Relaxed point defects in Si14C15Ge (Cm)

Each is one defect in a periodic cell, named by the atoms that it adds and removes. Nearby atoms may have rearranged, and its site needn't be the most stable one. Unless it was free, the lattice is the bulk crystal's, which may come from another functional.

B in place of one C atom (BC59Ge4Si56, charge +1, atomic moments summing to 1.3 μB), relaxed in r2SCAN+rVV10:
120
Lattice="10.6851 0 -0.0001 5.3426 9.2538 -0.0001 -1.7807 0 12.6243" pbc="T T T"
C 0.068 0.005 1.868
C 5.431 0.005 1.859
C 2.632 1.615 1.87
C 7.988 1.607 1.863
C 5.312 3.031 1.865
C 10.652 3.035 1.865
C 2.737 4.635 1.863
C 8.08 4.629 1.863
C 5.309 6.229 1.865
C 10.654 6.232 1.865
C 7.975 7.649 1.871
C 13.33 7.657 1.863
Ge 3.585 0.006 2.464
Ge 8.906 0.005 2.523
Si 0.88 1.548 2.52
Si 6.246 1.556 2.51
Si 3.568 3.099 2.51
Si 8.907 3.089 2.514
Ge 6.235 4.634 2.522
Ge 11.578 4.63 2.521
Si 3.565 6.174 2.514
Si 8.91 6.165 2.51
Si 6.223 7.716 2.52
Si 11.589 7.708 2.51
C 0.849 1.568 4.414
C 6.262 1.563 4.408
C 3.554 3.11 4.407
C 8.898 3.096 4.411
C 3.555 6.168 4.411
C 8.896 6.154 4.407
C 6.191 7.695 4.414
C 11.604 7.702 4.409
B 3.523 0.006 4.515
C 8.898 0.005 4.49
C 6.23 4.631 4.489
C 11.573 4.633 4.489
Si 1.689 0.004 5.077
Si 7.12 0.005 5.065
Si 4.512 1.62 5.062
Si 9.779 1.559 5.067
Si 1.777 3.079 5.063
Si 7.138 3.099 5.064
Si 4.451 4.646 5.065
Si 9.794 4.618 5.065
Si 7.119 6.184 5.064
Si 12.481 6.165 5.064
Si 9.854 7.643 5.063
Si 4.436 7.705 5.067
C 7.112 0.005 6.945
C 1.777 3.086 6.945
C 7.121 3.089 6.947
C 4.442 4.634 6.945
C 9.785 4.63 6.945
C 7.12 6.179 6.946
C 12.464 6.176 6.947
C 1.747 0.005 6.972
C 4.448 1.552 6.955
C 9.783 1.553 6.95
C 4.441 7.712 6.951
C 9.791 7.712 6.955
Si -0.022 0.006 7.59
Si 5.343 0.005 7.58
Si 2.658 1.544 7.576
Si 8.005 1.547 7.582
Si 5.344 3.104 7.581
Si 10.679 3.088 7.58
Si 2.667 4.629 7.58
Si 8.009 4.635 7.58
Si 5.337 6.176 7.58
Si 10.687 6.16 7.581
Si 8.001 7.72 7.576
Si 13.348 7.718 7.582
C -0.009 0.005 9.477
C 5.341 0.005 9.469
C 2.668 1.546 9.468
C 8.008 1.545 9.47
C 5.339 3.093 9.468
C 10.681 3.092 9.469
C 2.67 4.633 9.468
C 8.012 4.632 9.468
C 5.339 6.173 9.469
C 10.682 6.171 9.468
C 8.01 7.719 9.468
C 13.351 7.72 9.47
Si 1.776 0.005 10.093
Si 7.121 0.005 10.101
Si 4.45 1.548 10.083
Si 9.789 1.549 10.088
Si 1.778 3.091 10.083
Si 7.122 3.089 10.086
Si 4.449 4.634 10.099
Si 9.791 4.631 10.099
Si 7.121 6.174 10.084
Si 12.466 6.175 10.086
Si 4.448 7.716 10.089
Si 9.793 7.716 10.083
C 1.781 0.005 11.995
C 7.124 0.005 11.995
C 4.454 1.549 11.964
C 9.793 1.549 11.969
C 1.781 3.09 11.966
C 7.123 3.089 11.964
C 4.451 4.631 11.993
C 9.793 4.633 11.993
C 7.123 6.174 11.967
C 12.466 6.174 11.964
C 4.45 7.715 11.97
C 9.797 7.715 11.964
Si -1.769 0.005 12.604
Si 3.581 0.005 12.59
Si 0.883 1.559 12.592
Si 6.23 1.558 12.601
Si 3.556 3.079 12.601
Si 8.897 3.081 12.602
Si 0.902 4.634 12.599
Si 6.244 4.63 12.6
Si 3.555 6.182 12.603
Si 8.899 6.185 12.601
Si 6.226 7.705 12.593
Si 11.572 7.705 12.601

B in place of one C atom (BC119Ge8Si112, charge -1), relaxed in r2SCAN+rVV10:
240
Lattice="-10.6851 -9.2538 0.0001 10.6851 -9.2538 -0.0001 8.9044 0 12.6241" pbc="T T T"
C 2.63 -16.896 1.846
C -5.262 -9.254 1.845
C 2.63 -1.612 1.846
C -0.037 -15.481 1.869
C -2.605 -13.879 1.869
C 2.741 -13.878 1.868
C -5.378 -12.278 1.869
C -0.033 -12.28 1.868
C 5.309 -12.279 1.871
C -2.704 -10.857 1.867
C 2.637 -10.853 1.869
C 7.98 -10.855 1.87
C 0.067 -9.254 1.868
C 5.41 -9.254 1.87
C 10.754 -9.254 1.868
C -2.704 -7.65 1.867
C 2.637 -7.654 1.869
C 7.98 -7.653 1.87
C -5.378 -6.23 1.869
C -0.033 -6.227 1.868
C 5.309 -6.228 1.871
C -2.605 -4.628 1.869
C 2.741 -4.63 1.868
C -0.037 -3.027 1.869
Si 0.896 -16.965 2.523
Si -1.782 -15.421 2.519
Si 3.557 -15.429 2.523
Ge 0.892 -13.883 2.528
Ge 6.23 -13.885 2.528
Si -1.78 -12.338 2.519
Si 3.561 -12.338 2.519
Si -4.456 -10.79 2.522
Si 0.889 -10.796 2.517
Si 6.233 -10.796 2.519
Ge -7.124 -9.254 2.531
Ge -1.784 -9.254 2.526
Ge 3.561 -9.254 2.527
Ge 8.908 -9.254 2.528
Si -4.456 -7.718 2.522
Si 0.889 -7.711 2.517
Si 6.233 -7.711 2.519
Si -1.78 -6.169 2.519
Si 3.561 -6.17 2.519
Ge 0.892 -4.624 2.528
Ge 6.23 -4.622 2.528
Si -1.782 -3.086 2.519
Si 3.557 -3.079 2.523
Si 0.896 -1.543 2.523
C 3.564 -15.39 4.419
C -1.772 -12.343 4.417
C 3.563 -12.327 4.418
C 8.895 -12.344 4.418
C -4.424 -10.815 4.418
C 0.891 -10.795 4.416
C 6.232 -10.795 4.419
C 11.544 -10.811 4.419
C -4.424 -7.692 4.418
C 0.891 -7.713 4.416
C 6.232 -7.712 4.419
C 11.544 -7.697 4.419
C -1.772 -6.165 4.417
C 3.562 -6.181 4.418
C 8.895 -6.164 4.418
C 3.565 -3.118 4.419
C 0.893 -13.88 4.496
C 6.232 -13.878 4.496
B -7.124 -9.254 4.488
C -1.778 -9.254 4.495
C 3.562 -9.254 4.496
C 8.899 -9.254 4.497
C 0.893 -4.628 4.496
C 6.232 -4.63 4.496
Si 4.468 -16.938 5.069
Si 1.788 -15.435 5.058
Si -0.894 -13.881 5.06
Si 4.442 -13.872 5.06
Si -3.55 -12.335 5.061
Si 1.785 -12.332 5.061
Si 7.124 -12.335 5.062
Si -0.887 -10.802 5.061
Si 4.455 -10.799 5.063
Si 9.789 -10.809 5.061
Si -3.575 -9.254 5.056
Si 1.774 -9.254 5.06
Si 7.116 -9.254 5.062
Si 12.433 -9.254 5.068
Si -0.887 -7.705 5.061
Si 4.455 -7.708 5.063
Si 9.789 -7.699 5.061
Si -3.55 -6.172 5.061
Si 1.785 -6.176 5.061
Si 7.124 -6.173 5.062
Si -0.894 -4.626 5.06
Si 4.442 -4.635 5.06
Si 1.788 -3.072 5.057
Si 4.468 -1.57 5.069
C 1.784 -15.428 6.95
C 4.448 -13.876 6.949
C 9.792 -13.88 6.948
C 1.784 -12.334 6.95
C -0.888 -10.8 6.949
C -3.567 -9.254 6.946
C 1.776 -9.254 6.946
C 7.117 -9.254 6.949
C -0.888 -7.707 6.949
C 1.784 -6.174 6.95
C 4.448 -4.632 6.949
C 9.792 -4.627 6.948
C 1.784 -3.08 6.95
C 4.465 -16.943 6.975
C 7.13 -15.424 6.952
C 7.125 -12.334 6.951
C 4.455 -10.799 6.951
C 9.793 -10.802 6.953
C 12.44 -9.254 6.973
C 4.455 -7.709 6.951
C 9.793 -7.706 6.953
C 7.125 -6.174 6.951
C 7.129 -3.083 6.952
C 4.465 -1.565 6.975
Si 5.345 -15.417 7.586
Si 2.672 -13.883 7.576
Si 8.015 -13.881 7.578
Si 0 -12.341 7.577
Si 5.342 -12.341 7.578
Si 10.687 -12.34 7.577
Si -2.674 -10.793 7.576
Si 2.671 -10.794 7.578
Si 8.013 -10.794 7.578
Si 13.359 -10.789 7.573
Si 0 -9.254 7.578
Si 5.343 -9.254 7.579
Si 10.681 -9.254 7.586
Si 16.022 -9.254 7.573
Si -2.674 -7.715 7.576
Si 2.671 -7.714 7.578
Si 8.013 -7.713 7.578
Si 13.359 -7.719 7.573
Si 0 -6.167 7.577
Si 5.342 -6.167 7.578
Si 10.687 -6.168 7.577
Si 2.672 -4.624 7.576
Si 8.015 -4.627 7.577
Si 5.344 -3.091 7.586
C 8.011 -16.967 9.47
C 5.345 -15.414 9.479
C 2.673 -13.882 9.47
C 8.016 -13.88 9.471
C -0.001 -12.341 9.47
C 5.341 -12.34 9.47
C 10.685 -12.34 9.472
C 2.67 -10.794 9.468
C 8.012 -10.794 9.471
C 13.355 -10.794 9.472
C 0 -9.254 9.469
C 5.343 -9.254 9.47
C 10.679 -9.254 9.479
C 16.028 -9.254 9.473
C 2.67 -7.714 9.468
C 8.012 -7.714 9.471
C 13.355 -7.714 9.472
C -0.001 -6.166 9.47
C 5.341 -6.167 9.47
C 10.685 -6.168 9.472
C 2.673 -4.626 9.47
C 8.016 -4.628 9.471
C 5.345 -3.093 9.479
C 8.011 -1.54 9.47
Si 7.123 -15.422 10.09
Si 4.452 -13.88 10.103
Si 9.795 -13.879 10.101
Si 1.782 -12.34 10.087
Si 7.123 -12.339 10.087
Si 12.468 -12.335 10.087
Si -0.893 -10.796 10.087
Si 4.451 -10.797 10.087
Si 9.793 -10.796 10.09
Si 15.137 -10.797 10.087
Si 1.78 -9.254 10.101
Si 7.122 -9.254 10.1
Si 12.465 -9.254 10.099
Si 17.805 -9.254 10.1
Si -0.893 -7.711 10.087
Si 4.451 -7.71 10.087
Si 9.793 -7.712 10.09
Si 15.137 -7.711 10.087
Si 1.782 -6.168 10.087
Si 7.123 -6.169 10.087
Si 12.468 -6.172 10.088
Si 4.452 -4.628 10.103
Si 9.795 -4.628 10.101
Si 7.123 -3.086 10.09
C 9.791 -16.965 11.962
C 7.123 -15.423 11.97
C 4.45 -13.88 12
C 9.794 -13.881 11.997
C 1.781 -12.341 11.963
C 7.123 -12.339 11.967
C 12.465 -12.337 11.968
C 4.452 -10.799 11.962
C 9.793 -10.797 11.97
C 15.137 -10.797 11.97
C 1.779 -9.254 11.991
C 7.121 -9.254 11.996
C 12.464 -9.254 11.999
C 17.807 -9.254 11.998
C 4.452 -7.708 11.962
C 9.793 -7.71 11.97
C 15.137 -7.711 11.97
C 1.781 -6.167 11.963
C 7.123 -6.168 11.967
C 12.465 -6.17 11.968
C 4.45 -4.627 12
C 9.794 -4.626 11.997
C 7.123 -3.085 11.97
C 9.791 -1.543 11.962
Si 8.897 -15.435 12.608
Si 6.244 -13.881 12.607
Si 11.589 -13.881 12.607
Si 3.553 -12.326 12.608
Si 8.897 -12.329 12.607
Si 14.24 -12.328 12.608
Si 0.881 -10.81 12.604
Si 6.225 -10.808 12.607
Si 11.568 -10.807 12.607
Si 16.912 -10.807 12.608
Si -1.768 -9.254 12.607
Si 3.577 -9.254 12.603
Si 8.915 -9.254 12.606
Si 14.259 -9.254 12.606
Si 0.881 -7.697 12.604
Si 6.225 -7.7 12.607
Si 11.568 -7.7 12.607
Si 16.912 -7.701 12.608
Si 3.553 -6.182 12.608
Si 8.897 -6.179 12.607
Si 14.24 -6.18 12.608
Si 6.244 -4.627 12.607
Si 11.589 -4.627 12.607
Si 8.897 -3.073 12.608

B in place of one C atom (BC119Ge8Si112, atomic moments summing to 0.6 μB), relaxed in r2SCAN+rVV10:
240
Lattice="-10.6851 -9.2538 0.0001 10.6851 -9.2538 -0.0001 8.9044 0 12.6241" pbc="T T T"
C 2.626 -16.897 1.841
C -5.261 -9.254 1.842
C 2.626 -1.611 1.84
C -0.037 -15.481 1.869
C -2.604 -13.879 1.87
C 2.741 -13.883 1.869
C -5.376 -12.276 1.867
C -0.031 -12.281 1.871
C 5.309 -12.281 1.871
C -2.701 -10.856 1.868
C 2.639 -10.856 1.871
C 7.979 -10.855 1.871
C 0.071 -9.254 1.87
C 5.41 -9.254 1.871
C 10.751 -9.254 1.868
C -2.701 -7.652 1.868
C 2.639 -7.652 1.871
C 7.979 -7.652 1.871
C -5.376 -6.232 1.867
C -0.031 -6.226 1.871
C 5.309 -6.226 1.871
C -2.604 -4.629 1.87
C 2.741 -4.625 1.869
C -0.037 -3.027 1.869
Si 0.891 -16.967 2.52
Si 3.562 -15.434 2.514
Ge 0.892 -13.884 2.528
Ge 6.232 -13.885 2.526
Si -1.778 -12.339 2.519
Si 3.563 -12.341 2.518
Si -4.451 -10.79 2.514
Si 0.892 -10.797 2.519
Si 6.232 -10.797 2.518
Ge -7.121 -9.254 2.504
Ge -1.778 -9.254 2.527
Ge 3.563 -9.254 2.527
Ge 8.904 -9.254 2.528
Si -4.451 -7.717 2.514
Si 0.893 -7.71 2.519
Si 6.232 -7.711 2.518
Si -1.778 -6.169 2.519
Si 3.563 -6.166 2.518
Si 8.902 -6.168 2.519
Ge 0.892 -4.623 2.528
Ge 6.232 -4.622 2.526
Si -1.784 -3.085 2.52
Si 3.562 -3.073 2.514
Si 0.891 -1.541 2.52
C 3.559 -15.424 4.416
C -1.77 -12.342 4.418
C 3.562 -12.341 4.417
C 8.893 -12.344 4.418
C -4.419 -10.805 4.417
C 0.895 -10.798 4.418
C 6.23 -10.797 4.418
C 11.536 -10.811 4.418
C -4.419 -7.702 4.417
C 0.895 -7.709 4.418
C 6.23 -7.71 4.418
C 11.536 -7.696 4.418
C -1.77 -6.166 4.418
C 3.562 -6.167 4.417
C 8.892 -6.163 4.418
C 3.559 -3.083 4.415
C 0.893 -13.884 4.496
C 6.233 -13.885 4.495
B -7.157 -9.253 4.464
C -1.77 -9.254 4.495
C 3.561 -9.254 4.495
C 8.894 -9.254 4.497
C 0.893 -4.623 4.496
C 6.233 -4.623 4.495
Si 4.51 -16.938 5.095
Si 1.78 -15.44 5.064
Si -0.895 -13.884 5.062
Si 4.45 -13.882 5.067
Si -3.541 -12.339 5.066
Si 1.784 -12.336 5.063
Si 7.123 -12.335 5.064
Si -0.881 -10.804 5.063
Si 4.457 -10.802 5.065
Si 9.779 -10.808 5.065
Si -3.553 -9.254 5.065
Si 1.774 -9.254 5.061
Si 7.112 -9.254 5.064
Si 12.402 -9.254 5.08
Si -0.881 -7.704 5.063
Si 4.457 -7.705 5.065
Si 9.779 -7.7 5.065
Si -3.542 -6.169 5.065
Si 1.784 -6.171 5.063
Si 7.122 -6.173 5.064
Si -0.895 -4.623 5.062
Si 4.45 -4.626 5.067
Si 1.78 -3.067 5.064
Si 4.51 -1.57 5.095
C 4.448 -13.882 6.95
C 9.791 -13.879 6.948
C 1.784 -12.336 6.949
C -0.886 -10.801 6.95
C 1.777 -9.254 6.945
C 7.114 -9.254 6.949
C -0.886 -7.707 6.95
C 1.784 -6.171 6.949
C 4.448 -4.626 6.95
C 9.791 -4.628 6.948
C 4.466 -16.953 6.976
C 1.783 -15.43 6.951
C 7.129 -15.426 6.953
C 7.123 -12.335 6.951
C 4.453 -10.801 6.95
C 9.789 -10.801 6.954
C -3.562 -9.254 6.95
C 12.436 -9.254 6.975
C 4.453 -7.707 6.95
C 9.789 -7.706 6.954
C 7.123 -6.172 6.951
C 1.783 -3.077 6.951
C 7.129 -3.082 6.953
C 4.465 -1.554 6.976
Si 5.349 -15.414 7.593
Si 2.671 -13.884 7.578
Si 8.017 -13.879 7.581
Si 0.001 -12.342 7.578
Si 5.342 -12.341 7.581
Si 10.684 -12.338 7.58
Si -2.668 -10.794 7.581
Si 2.67 -10.795 7.577
Si 8.01 -10.794 7.582
Si 13.353 -10.788 7.579
Si 0.002 -9.254 7.577
Si 5.341 -9.254 7.58
Si 10.674 -9.254 7.593
Si 16.035 -9.254 7.589
Si -2.668 -7.713 7.581
Si 2.67 -7.713 7.577
Si 8.01 -7.714 7.582
Si 13.353 -7.719 7.579
Si 0.001 -6.165 7.578
Si 5.342 -6.167 7.581
Si 10.684 -6.17 7.58
Si 2.671 -4.623 7.578
Si 8.017 -4.629 7.581
Si 5.349 -3.093 7.592
C 8.012 -16.967 9.471
C 5.344 -15.417 9.48
C 2.672 -13.883 9.469
C 8.016 -13.88 9.473
C -0.001 -12.342 9.469
C 5.341 -12.342 9.471
C 10.684 -12.339 9.473
C 2.67 -10.794 9.467
C 8.01 -10.794 9.473
C 13.355 -10.793 9.473
C 0 -9.254 9.467
C 5.342 -9.254 9.47
C 10.677 -9.254 9.482
C 16.03 -9.254 9.479
C 2.67 -7.713 9.467
C 8.01 -7.713 9.473
C 13.355 -7.714 9.474
C -0.001 -6.166 9.469
C 5.341 -6.166 9.471
C 10.684 -6.168 9.473
C 2.672 -4.625 9.469
C 8.015 -4.627 9.473
C 5.344 -3.091 9.48
C 8.012 -1.54 9.471
Si 7.124 -15.422 10.093
Si 4.451 -13.88 10.104
Si 9.795 -13.88 10.102
Si 1.781 -12.34 10.084
Si 7.122 -12.339 10.09
Si 12.466 -12.337 10.089
Si -0.892 -10.796 10.085
Si 4.451 -10.797 10.086
Si 9.791 -10.796 10.093
Si 15.136 -10.797 10.092
Si 1.78 -9.254 10.096
Si 7.121 -9.254 10.102
Si 12.463 -9.254 10.102
Si 17.808 -9.254 10.105
Si -0.892 -7.712 10.085
Si 4.451 -7.71 10.086
Si 9.791 -7.711 10.093
Si 15.136 -7.711 10.091
Si 1.782 -6.168 10.084
Si 7.122 -6.169 10.09
Si 12.466 -6.171 10.089
Si 4.451 -4.628 10.104
Si 9.795 -4.627 10.102
Si 7.124 -3.085 10.092
C 9.789 -16.965 11.961
C 7.123 -15.423 11.971
C 4.45 -13.88 12
C 9.794 -13.882 11.998
C 1.782 -12.34 11.961
C 7.124 -12.34 11.969
C 12.465 -12.338 11.97
C 4.454 -10.799 11.962
C 9.793 -10.798 11.972
C 15.136 -10.796 11.972
C 1.78 -9.254 11.989
C 7.123 -9.254 11.998
C 12.464 -9.254 12
C 17.807 -9.254 12
C 4.454 -7.709 11.962
C 9.793 -7.71 11.972
C 15.136 -7.711 11.972
C 1.782 -6.167 11.961
C 7.124 -6.168 11.969
C 12.465 -6.17 11.97
C 4.45 -4.627 12
C 9.794 -4.626 11.998
C 7.122 -3.084 11.971
C 9.789 -1.542 11.961
Si 8.897 -15.435 12.607
Si 6.244 -13.881 12.607
Si 11.588 -13.882 12.605
Si 3.554 -12.325 12.604
Si 8.898 -12.329 12.608
Si 14.239 -12.328 12.608
Si 0.879 -10.81 12.594
Si 6.227 -10.808 12.606
Si 11.568 -10.808 12.608
Si 16.91 -10.807 12.609
Si -1.769 -9.254 12.605
Si 3.579 -9.254 12.596
Si 8.916 -9.254 12.608
Si 14.258 -9.254 12.608
Si 0.879 -7.697 12.594
Si 6.227 -7.7 12.606
Si 11.568 -7.7 12.608
Si 16.911 -7.701 12.609
Si 3.554 -6.182 12.604
Si 8.898 -6.179 12.608
Si 14.24 -6.18 12.608
Si 6.244 -4.627 12.607
Si 11.588 -4.625 12.605
Si 8.897 -3.073 12.607
